Relaxed crystal structures

Cd3InAsS3 (P3m1), relaxed in r2SCAN+rVV10:
{"group": "P3m1", "cell": {"a": 4.191, "c": 13.61}, "sites": [["In", "1b", "1/3", "2/3", 0], ["S", "1b", "1/3", "2/3", 0.1885], ["Cd", "1c", "2/3", "1/3", 0.2486], ["S", "1c", "2/3", "1/3", 0.4336], ["Cd", "1b", "1/3", "2/3", 0.4944], ["S", "1b", "1/3", "2/3", 0.6793], ["Cd", "1c", "2/3", "1/3", 0.742], ["As", "1c", "2/3", "1/3", 0.9359]]}

Cd2InAsS2 (Cmc21), relaxed in r2SCAN+rVV10:
{"group": "Cmc2_1", "cell": {"a": 12.587, "b": 7.245, "c": 6.87}, "sites": [["Cd", "8b", 0.1679, 0.3333, 0], ["In", "4a", 0, 0.1621, 0.4872], ["S", "8b", 0.1653, 0.3318, 0.3745], ["As", "4a", 0, 0.1732, 0.8629]]}

Cd2InAsS2 (Cmc21), relaxed in r2SCAN+rVV10:
{"group": "Cmc2_1", "cell": {"a": 4.201, "b": 21.691, "c": 6.869}, "sites": [["In", "4a", 0, 0.7787, 0], ["As", "4a", 0, 0.7792, 0.3779], ["Cd", "4a", 0, 0.1094, 0.0201], ["S", "4a", 0, 0.1086, 0.3965], ["Cd", "4a", 0, 0.4436, 0.033], ["S", "4a", 0, 0.4471, 0.4027]]}

Cd2GaAsS2 (Cmc21), relaxed in r2SCAN+rVV10:
{"group": "Cmc2_1", "cell": {"a": 4.041, "b": 21.431, "c": 6.666}, "sites": [["Ga", "4a", 0, 0.777, 0], ["As", "4a", 0, 0.7719, 0.3669], ["Cd", "4a", 0, 0.1165, 0.0197], ["S", "4a", 0, 0.1177, 0.4065], ["Cd", "4a", 0, 0.4408, 0.0398], ["S", "4a", 0, 0.4479, 0.4167]]}

Cd2GaSbS2 (Cmc21), relaxed in r2SCAN+rVV10:
{"group": "Cmc2_1", "cell": {"a": 12.346, "b": 7.294, "c": 6.935}, "sites": [["Cd", "8b", 0.1713, 0.3329, 0], ["Ga", "4a", 0, 0.1821, 0.4604], ["S", "8b", 0.1587, 0.3342, 0.371], ["Sb", "4a", 0, 0.1521, 0.8339]]}

Cd2GaSbS2 (Cmc21), relaxed in r2SCAN+rVV10:
{"group": "Cmc2_1", "cell": {"a": 4.208, "b": 21.538, "c": 6.905}, "sites": [["Ga", "4a", 0, 0.7845, 0], ["Sb", "4a", 0, 0.774, 0.3765], ["Cd", "4a", 0, 0.1096, 0.0453], ["S", "4a", 0, 0.1098, 0.4211], ["Cd", "4a", 0, 0.4419, 0.0619], ["S", "4a", 0, 0.4483, 0.4294]]}

Cd4InGaAs2S4 (Cm), relaxed in r2SCAN+rVV10:
{"group": "Cm", "cell": {"a": 21.527, "b": 4.118, "c": 6.786, "beta": 90.07}, "sites": [["In", "2a", 0.781, 0, 0], ["As", "2a", 0.7763, 0, 0.3843], ["Ga", "2a", 0.2251, 0, 0.4983], ["As", "2a", 0.2255, 0, 0.8558], ["Cd", "2a", 0.1167, 0, 0.0186], ["S", "2a", 0.1203, 0, 0.3991], ["Cd", "2a", 0.8905, 0, 0.5178], ["S", "2a", 0.894, 0, 0.8983], ["Cd", "2a", 0.4477, 0, 0.0359], ["S", "2a", 0.4521, 0, 0.4081], ["Cd", "2a", 0.5633, 0, 0.5334], ["S", "2a", 0.5572, 0, 0.9057]]}

Cd5GeAs2S4 (P-4m2), relaxed in r2SCAN:
{"group": "P-4m2", "cell": {"a": 4.108, "c": 18.07}, "sites": [["Ge", "1a", 0, 0, 0], ["As", "2g", 0, 0.5, 0.0782], ["Cd", "2f", 0.5, 0.5, 0.1679], ["S", "2g", 0, 0.5, 0.7485], ["Cd", "2e", 0, 0, 0.3345], ["S", "2g", 0, 0.5, 0.4173], ["Cd", "1c", 0.5, 0.5, 0.5]]}

Cd2GaAsS2 (Pmn21), relaxed in r2SCAN+rVV10:
{"group": "Pmn2_1", "cell": {"a": 4.047, "b": 12.28, "c": 5.809}, "sites": [["Ga", "2a", 0, 0.922, 0], ["As", "2a", 0, 0.0761, 0.7368], ["Cd", "2a", 0, 0.2376, 0.0257], ["S", "2a", 0, 0.7574, 0.7975], ["Cd", "2a", 0, 0.5878, 0.0502], ["S", "2a", 0, 0.4171, 0.8078]]}

Cd5Ga2Sb2S5 (Imm2), relaxed in r2SCAN+rVV10:
{"group": "Imm2", "cell": {"a": 4.208, "b": 28.875, "c": 5.97}, "sites": [["Ga", "4d", 0, 0.1403, 0], ["Sb", "4d", 0, 0.3548, 0.7478], ["Cd", "2a", 0, 0, 0.0616], ["Cd", "4d", 0, 0.281, 0.039], ["Cd", "4d", 0, 0.4274, 0.0413], ["S", "4d", 0, 0.071, 0.7941], ["S", "4d", 0, 0.2088, 0.7862], ["S", "2b", 0, 0.5, 0.7992]]}

Cd2GaAsS2 (Pmn21), relaxed in r2SCAN+rVV10:
{"group": "Pmn2_1", "cell": {"a": 4.063, "b": 24.679, "c": 5.771}, "sites": [["Ga", "2a", 0, 0.9615, -0.0149], ["As", "2a", 0, 0.0416, 0.7309], ["Ga", "2a", 0, 0.1186, 0], ["As", "2a", 0, 0.8815, 0.7369], ["S", "2a", 0, 0.2007, 0.7962], ["Cd", "2a", 0, 0.801, 0.025], ["Cd", "2a", 0, 0.2857, 0.048], ["S", "2a", 0, 0.7119, 0.8056], ["S", "2a", 0, 0.3712, 0.806], ["Cd", "2a", 0, 0.6268, 0.0476], ["Cd", "2a", 0, 0.4565, 0.0469], ["S", "2a", 0, 0.5419, 0.8054]]}

Cd2GaAsS2 (P3m1), relaxed in r2SCAN+rVV10:
{"group": "P3m1", "cell": {"a": 4.057, "c": 10.137}, "sites": [["Ga", "1a", 0, 0, 0], ["S", "1a", 0, 0, 0.2314], ["Cd", "1b", "1/3", "2/3", 0.3255], ["S", "1b", "1/3", "2/3", 0.5706], ["Cd", "1c", "2/3", "1/3", 0.6688], ["As", "1c", "2/3", "1/3", 0.9268]]}
